Relaxed structures from a DFT study of EtI adsorbed on Ru(0001), with a full layer of H in fcc hollows

They can include metastable forms and reference structures, such as a clean host or a free molecule. Learned potentials proposed many of the starting structures, and made any amorphous part.

A slab (C2H21IRu64), relaxed in r2SCAN+rVV10 with the first 32 atoms held:
88
Lattice="10.788 0 0 -5.394 9.3427 0 0 0 28" pbc="T T F"
Ru 0 1.557 5
Ru 2.697 1.557 5
Ru 5.394 1.557 5
Ru 8.091 1.557 5
Ru -1.349 3.893 5
Ru 1.349 3.893 5
Ru 4.045 3.893 5
Ru 6.743 3.893 5
Ru -2.697 6.229 5
Ru 0 6.229 5
Ru 2.697 6.229 5
Ru 5.394 6.229 5
Ru -4.045 8.564 5
Ru -1.349 8.564 5
Ru 1.349 8.564 5
Ru 4.045 8.564 5
Ru 1.349 0.779 7.126
Ru 4.045 0.779 7.126
Ru 6.743 0.779 7.126
Ru 9.44 0.779 7.126
Ru 0 3.114 7.126
Ru 2.697 3.114 7.126
Ru 5.394 3.114 7.126
Ru 8.091 3.114 7.126
Ru -1.349 5.45 7.126
Ru 1.349 5.45 7.126
Ru 4.045 5.45 7.126
Ru 6.743 5.45 7.126
Ru -2.697 7.786 7.126
Ru 0 7.786 7.126
Ru 2.697 7.786 7.126
Ru 5.394 7.786 7.126
Ru 0.006 1.554 9.235
Ru 2.7 1.553 9.237
Ru 5.399 1.555 9.229
Ru 8.096 1.555 9.23
Ru -1.344 3.889 9.231
Ru 1.354 3.89 9.232
Ru 4.052 3.89 9.229
Ru 6.748 3.89 9.233
Ru -2.693 6.226 9.232
Ru 0.005 6.225 9.231
Ru 2.703 6.226 9.232
Ru 5.4 6.225 9.229
Ru -4.041 8.563 9.236
Ru -1.343 8.561 9.232
Ru 1.354 8.562 9.232
Ru 4.051 8.561 9.233
Ru 1.357 0.774 11.345
Ru 4.052 0.771 11.336
Ru 6.751 0.775 11.335
Ru 9.446 0.774 11.337
Ru 0.006 3.111 11.337
Ru 2.703 3.111 11.338
Ru 5.404 3.111 11.336
Ru 8.1 3.109 11.337
Ru -1.341 5.446 11.336
Ru 1.355 5.446 11.337
Ru 4.054 5.446 11.336
Ru 6.75 5.447 11.337
Ru -2.688 7.781 11.337
Ru 0.007 7.78 11.336
Ru 2.704 7.781 11.337
Ru 5.401 7.781 11.337
H -1.335 2.327 12.376
H 4.054 2.33 12.361
H 6.75 2.33 12.375
H 1.361 2.361 12.363
H -2.688 4.665 12.373
H 0.01 4.667 12.374
H 2.708 4.668 12.372
H 5.404 4.663 12.375
H -4.037 7.009 12.375
H -1.337 7 12.374
H 1.358 7.001 12.373
H 4.056 6.999 12.374
H -2.661 9.325 12.37
H 0.016 9.334 12.368
H 2.705 9.338 12.373
H 5.373 9.316 12.363
H 2.762 2.819 14.334
H 4.342 0.85 14.511
I 1.223 0.877 15.27
C 4.215 1.548 15.341
C 2.892 2.263 15.263
H 5.023 2.285 15.282
H 2.703 2.917 16.11
H 4.32 0.995 16.274

A slab (C2H21IRu64), relaxed in r2SCAN+rVV10 with the first 32 atoms held:
88
Lattice="10.788 0 0 -5.394 9.3427 0 0 0 28" pbc="T T F"
Ru 0 1.557 5
Ru 2.697 1.557 5
Ru 5.394 1.557 5
Ru 8.091 1.557 5
Ru -1.349 3.893 5
Ru 1.349 3.893 5
Ru 4.045 3.893 5
Ru 6.743 3.893 5
Ru -2.697 6.229 5
Ru 0 6.229 5
Ru 2.697 6.229 5
Ru 5.394 6.229 5
Ru -4.045 8.564 5
Ru -1.349 8.564 5
Ru 1.349 8.564 5
Ru 4.045 8.564 5
Ru 1.349 0.779 7.126
Ru 4.045 0.779 7.126
Ru 6.743 0.779 7.126
Ru 9.44 0.779 7.126
Ru 0 3.114 7.126
Ru 2.697 3.114 7.126
Ru 5.394 3.114 7.126
Ru 8.091 3.114 7.126
Ru -1.349 5.45 7.126
Ru 1.349 5.45 7.126
Ru 4.045 5.45 7.126
Ru 6.743 5.45 7.126
Ru -2.697 7.786 7.126
Ru 0 7.786 7.126
Ru 2.697 7.786 7.126
Ru 5.394 7.786 7.126
Ru 0.006 1.554 9.236
Ru 2.701 1.554 9.236
Ru 5.399 1.555 9.232
Ru 8.096 1.555 9.231
Ru -1.344 3.89 9.23
Ru 1.354 3.89 9.233
Ru 4.051 3.89 9.23
Ru 6.747 3.89 9.233
Ru -2.693 6.225 9.23
Ru 0.005 6.225 9.232
Ru 2.702 6.226 9.232
Ru 5.4 6.225 9.229
Ru -4.04 8.563 9.236
Ru -1.344 8.562 9.232
Ru 1.354 8.562 9.232
Ru 4.05 8.561 9.232
Ru 1.358 0.774 11.345
Ru 4.053 0.774 11.337
Ru 6.75 0.775 11.336
Ru 9.445 0.775 11.337
Ru 0.007 3.111 11.337
Ru 2.704 3.111 11.338
Ru 5.401 3.11 11.337
Ru 8.1 3.109 11.337
Ru -1.341 5.445 11.336
Ru 1.356 5.446 11.337
Ru 4.053 5.444 11.336
Ru 6.75 5.443 11.336
Ru -2.687 7.783 11.337
Ru 0.008 7.782 11.336
Ru 2.704 7.782 11.337
Ru 5.4 7.782 11.336
H -1.335 2.328 12.376
H 4.048 2.328 12.375
H 6.752 2.331 12.373
H 1.361 2.366 12.364
H -2.688 4.668 12.374
H 0.008 4.668 12.373
H 2.71 4.666 12.374
H 5.406 4.667 12.375
H -4.037 7.004 12.359
H -1.335 6.999 12.371
H 1.359 7.003 12.373
H 4.053 6.998 12.37
H -2.663 9.319 12.37
H 0.012 9.336 12.373
H 2.706 9.336 12.374
H 5.379 9.322 12.361
H 5.529 7.901 14.284
H -2.821 7.283 14.565
C 6.048 8.012 15.236
I 1.217 0.763 15.274
H 6.91 6.064 15.282
C -3.544 7.104 15.362
H 5.339 7.908 16.053
H -3.04 7.232 16.32

A slab (C2H21IRu64), relaxed in r2SCAN+rVV10 with the first 32 atoms held:
88
Lattice="10.788 0 0 -5.394 9.3427 0 0 0 28" pbc="T T F"
Ru 0 1.557 5
Ru 2.697 1.557 5
Ru 5.394 1.557 5
Ru 8.091 1.557 5
Ru -1.349 3.893 5
Ru 1.349 3.893 5
Ru 4.045 3.893 5
Ru 6.743 3.893 5
Ru -2.697 6.229 5
Ru 0 6.229 5
Ru 2.697 6.229 5
Ru 5.394 6.229 5
Ru -4.045 8.564 5
Ru -1.349 8.564 5
Ru 1.349 8.564 5
Ru 4.045 8.564 5
Ru 1.349 0.779 7.126
Ru 4.045 0.779 7.126
Ru 6.743 0.779 7.126
Ru 9.44 0.779 7.126
Ru 0 3.114 7.126
Ru 2.697 3.114 7.126
Ru 5.394 3.114 7.126
Ru 8.091 3.114 7.126
Ru -1.349 5.45 7.126
Ru 1.349 5.45 7.126
Ru 4.045 5.45 7.126
Ru 6.743 5.45 7.126
Ru -2.697 7.786 7.126
Ru 0 7.786 7.126
Ru 2.697 7.786 7.126
Ru 5.394 7.786 7.126
Ru 0.007 1.554 9.236
Ru 2.701 1.554 9.236
Ru 5.399 1.555 9.231
Ru 8.096 1.555 9.23
Ru -1.344 3.89 9.23
Ru 1.353 3.891 9.232
Ru 4.051 3.889 9.23
Ru 6.747 3.89 9.235
Ru -2.693 6.226 9.23
Ru 0.005 6.226 9.231
Ru 2.702 6.226 9.231
Ru 5.4 6.226 9.229
Ru -4.041 8.562 9.235
Ru -1.343 8.562 9.233
Ru 1.354 8.562 9.233
Ru 4.05 8.562 9.233
Ru 1.357 0.773 11.345
Ru 4.053 0.774 11.337
Ru 6.75 0.775 11.336
Ru 9.446 0.774 11.338
Ru 0.007 3.11 11.337
Ru 2.707 3.11 11.336
Ru 5.401 3.109 11.338
Ru 8.099 3.109 11.337
Ru -1.342 5.447 11.336
Ru 1.355 5.448 11.336
Ru 4.054 5.447 11.335
Ru 6.749 5.448 11.337
Ru -2.689 7.782 11.338
Ru 0.008 7.782 11.337
Ru 2.705 7.781 11.337
Ru 5.401 7.78 11.336
H -1.336 2.327 12.374
H 4.05 2.329 12.377
H 6.753 2.332 12.374
H 1.361 2.356 12.361
H -2.687 4.665 12.373
H 0.011 4.671 12.371
H 2.708 4.673 12.362
H 5.404 4.666 12.373
H -4.034 7.01 12.377
H -1.339 7 12.373
H 1.359 7 12.375
H 4.056 6.999 12.374
H -2.662 9.319 12.368
H 0.012 9.336 12.373
H 2.706 9.337 12.374
H 5.376 9.32 12.362
H 0.095 2.982 14.331
H 2.546 3.57 14.539
I 1.189 0.768 15.286
C 0.64 2.866 15.267
H 1.525 4.806 15.283
C 1.849 3.761 15.356
H -0.043 2.976 16.105
H 2.379 3.63 16.299

A slab (C2H21IRu64), relaxed in r2SCAN+rVV10 with the first 32 atoms held:
88
Lattice="10.788 0 0 -5.394 9.3427 0 0 0 28" pbc="T T F"
Ru 0 1.557 5
Ru 2.697 1.557 5
Ru 5.394 1.557 5
Ru 8.091 1.557 5
Ru -1.349 3.893 5
Ru 1.349 3.893 5
Ru 4.045 3.893 5
Ru 6.743 3.893 5
Ru -2.697 6.229 5
Ru 0 6.229 5
Ru 2.697 6.229 5
Ru 5.394 6.229 5
Ru -4.045 8.564 5
Ru -1.349 8.564 5
Ru 1.349 8.564 5
Ru 4.045 8.564 5
Ru 1.349 0.779 7.126
Ru 4.045 0.779 7.126
Ru 6.743 0.779 7.126
Ru 9.44 0.779 7.126
Ru 0 3.114 7.126
Ru 2.697 3.114 7.126
Ru 5.394 3.114 7.126
Ru 8.091 3.114 7.126
Ru -1.349 5.45 7.126
Ru 1.349 5.45 7.126
Ru 4.045 5.45 7.126
Ru 6.743 5.45 7.126
Ru -2.697 7.786 7.126
Ru 0 7.786 7.126
Ru 2.697 7.786 7.126
Ru 5.394 7.786 7.126
Ru -0.018 1.54 9.212
Ru 2.722 1.543 9.221
Ru 5.393 1.554 9.233
Ru 8.097 1.555 9.232
Ru -1.346 3.891 9.24
Ru 1.356 3.915 9.214
Ru 6.744 3.893 9.226
Ru -2.696 6.228 9.227
Ru 0.005 6.224 9.231
Ru 2.697 6.226 9.24
Ru 5.394 6.228 9.227
Ru -1.346 8.567 9.233
Ru 1.353 8.561 9.227
Ru 4.049 8.566 9.238
Ru 4.046 3.89 9.267
Ru -4.042 8.565 9.265
H 1.354 2.329 10.448
Ru 4.088 0.758 11.333
Ru 6.753 0.776 11.329
Ru 9.425 0.765 11.336
Ru 5.412 3.111 11.339
Ru 8.088 3.115 11.335
Ru 6.748 5.447 11.331
Ru -1.351 5.454 11.335
Ru 1.354 5.465 11.339
Ru 4.056 5.459 11.345
Ru -2.684 7.768 11.336
Ru 0.008 7.777 11.33
Ru 2.703 7.782 11.337
Ru 5.391 7.773 11.344
Ru 1.352 0.749 11.424
Ru -0.05 3.144 11.35
Ru 2.734 3.127 11.411
H -2.65 9.278 12.345
H 8.093 0 12.378
H -1.35 2.344 12.383
H 4.136 2.326 12.364
H 6.764 2.331 12.379
H -0.004 4.662 12.386
H 2.726 4.725 12.377
H 5.399 4.662 12.374
H 8.088 4.672 12.373
H -4.038 7.007 12.372
H -1.333 6.994 12.382
H 1.351 7.005 12.379
H 4.05 7.007 12.388
H 0.017 9.331 12.38
H 5.363 9.286 12.376
I 1.494 2.209 13.858
H 3.846 0.983 14.286
H -3.231 8.449 14.492
C 3.015 1.024 14.988
C -2.934 9.025 15.37
H 3.246 1.678 15.827
H -2.156 8.456 15.89
H -3.792 9.111 16.038

A slab (C2H21IRu64), relaxed in rev-vdW-DF2 with the first 32 atoms held:
88
Lattice="10.8452 0 0 -5.4226 9.3922 0 0 0 28.1484" pbc="T T F"
Ru 0 1.565 5.027
Ru 2.711 1.565 5.027
Ru 5.423 1.565 5.027
Ru 8.134 1.565 5.027
Ru -1.356 3.914 5.027
Ru 1.356 3.914 5.027
Ru 4.066 3.914 5.027
Ru 6.779 3.914 5.027
Ru -2.711 6.262 5.027
Ru 0 6.262 5.027
Ru 2.711 6.262 5.027
Ru 5.423 6.262 5.027
Ru -4.066 8.609 5.027
Ru -1.356 8.609 5.027
Ru 1.356 8.609 5.027
Ru 4.066 8.609 5.027
Ru 1.356 0.783 7.164
Ru 4.066 0.783 7.164
Ru 6.779 0.783 7.164
Ru 9.49 0.783 7.164
Ru 0 3.131 7.164
Ru 2.711 3.131 7.164
Ru 5.423 3.131 7.164
Ru 8.134 3.131 7.164
Ru -1.356 5.479 7.164
Ru 1.356 5.479 7.164
Ru 4.066 5.479 7.164
Ru 6.779 5.479 7.164
Ru -2.711 7.827 7.164
Ru 0 7.827 7.164
Ru 2.711 7.827 7.164
Ru 5.423 7.827 7.164
Ru 0.007 1.562 9.284
Ru 2.715 1.562 9.284
Ru 5.427 1.563 9.28
Ru 8.139 1.563 9.28
Ru -1.351 3.91 9.279
Ru 1.361 3.911 9.281
Ru 4.073 3.91 9.279
Ru 6.783 3.91 9.281
Ru -2.707 6.258 9.278
Ru 0.005 6.258 9.28
Ru 2.717 6.258 9.281
Ru 5.428 6.258 9.277
Ru -4.062 8.609 9.284
Ru -1.35 8.607 9.28
Ru 1.361 8.607 9.28
Ru 4.072 8.607 9.28
Ru 1.364 0.778 11.405
Ru 4.074 0.778 11.395
Ru 6.785 0.779 11.395
Ru 9.494 0.779 11.395
Ru 0.007 3.128 11.395
Ru 2.718 3.127 11.396
Ru 5.429 3.126 11.396
Ru 8.142 3.126 11.396
Ru -1.349 5.474 11.394
Ru 1.363 5.475 11.396
Ru 4.074 5.474 11.395
Ru 6.785 5.473 11.394
Ru -2.702 7.825 11.394
Ru 0.007 7.824 11.395
Ru 2.718 7.823 11.396
Ru 5.428 7.824 11.395
H -1.342 2.341 12.443
H 4.07 2.341 12.442
H 6.788 2.343 12.441
H 1.367 2.375 12.434
H -2.703 4.693 12.442
H 0.007 4.692 12.441
H 2.723 4.691 12.441
H 5.434 4.692 12.442
H -4.058 7.042 12.428
H -1.345 7.038 12.439
H 1.365 7.04 12.441
H 4.076 7.037 12.439
H -2.681 9.372 12.44
H 0.011 9.386 12.441
H 2.72 9.387 12.442
H 5.409 9.373 12.432
H 5.641 7.908 14.405
H -2.737 7.353 14.665
I 1.253 0.778 15.355
H 7.089 6.116 15.436
C 6.171 8.049 15.356
C -3.449 7.175 15.484
H 5.468 7.939 16.189
H -2.929 7.34 16.437

A slab (C2H21IRu64), relaxed in vdW-DF2 with the first 32 atoms held:
88
Lattice="11.1785 0 0 -5.5893 9.6809 0 0 0 29.0136" pbc="T T F"
Ru 0 1.613 5.181
Ru 2.795 1.613 5.181
Ru 5.589 1.613 5.181
Ru 8.384 1.613 5.181
Ru -1.398 4.034 5.181
Ru 1.398 4.034 5.181
Ru 4.191 4.034 5.181
Ru 6.987 4.034 5.181
Ru -2.795 6.455 5.181
Ru 0 6.455 5.181
Ru 2.795 6.455 5.181
Ru 5.589 6.455 5.181
Ru -4.191 8.874 5.181
Ru -1.398 8.874 5.181
Ru 1.398 8.874 5.181
Ru 4.191 8.874 5.181
Ru 1.398 0.807 7.384
Ru 4.191 0.807 7.384
Ru 6.987 0.807 7.384
Ru 9.782 0.807 7.384
Ru 0 3.227 7.384
Ru 2.795 3.227 7.384
Ru 5.589 3.227 7.384
Ru 8.384 3.227 7.384
Ru -1.398 5.647 7.384
Ru 1.398 5.647 7.384
Ru 4.191 5.647 7.384
Ru 6.987 5.647 7.384
Ru -2.795 8.068 7.384
Ru 0 8.068 7.384
Ru 2.795 8.068 7.384
Ru 5.589 8.068 7.384
Ru 0.006 1.61 9.568
Ru 2.8 1.61 9.568
Ru 5.595 1.611 9.566
Ru 8.39 1.611 9.566
Ru -1.392 4.03 9.565
Ru 1.403 4.031 9.566
Ru 4.198 4.031 9.565
Ru 6.992 4.03 9.566
Ru 5.595 6.45 9.563
Ru -2.789 6.45 9.563
Ru 0.006 6.451 9.566
Ru 2.8 6.451 9.566
Ru -4.186 8.873 9.568
Ru -1.391 8.871 9.566
Ru 1.403 8.871 9.566
Ru 4.197 8.871 9.565
Ru 1.405 0.803 11.749
Ru 4.199 0.803 11.746
Ru 6.993 0.804 11.747
Ru 9.786 0.804 11.746
Ru 0.007 3.224 11.747
Ru 2.801 3.224 11.747
Ru 5.595 3.223 11.747
Ru 8.392 3.223 11.748
Ru -1.391 5.643 11.746
Ru 1.404 5.644 11.747
Ru 4.199 5.643 11.747
Ru 6.993 5.642 11.745
Ru -2.786 8.066 11.743
Ru 0.007 8.064 11.746
Ru 2.801 8.064 11.747
Ru 5.594 8.065 11.745
H -1.389 2.416 12.771
H 1.405 2.437 12.763
H 4.194 2.415 12.771
H 6.993 2.417 12.769
H -2.79 4.839 12.771
H 0.005 4.838 12.77
H 2.802 4.838 12.77
H 5.598 4.838 12.771
H -4.187 7.259 12.759
H -1.39 7.256 12.767
H 1.404 7.258 12.769
H 4.2 7.257 12.77
H -2.776 9.668 12.765
H 0.007 9.677 12.77
H 2.8 9.678 12.77
H 5.582 9.665 12.761
H 5.99 8.174 14.951
H -2.677 7.789 15.108
H -3.567 6.449 15.84
C -3.34 7.519 15.931
C -4.644 8.303 15.883
I 1.289 0.832 15.98
H 5.882 8.108 16.728
H -2.81 7.678 16.87
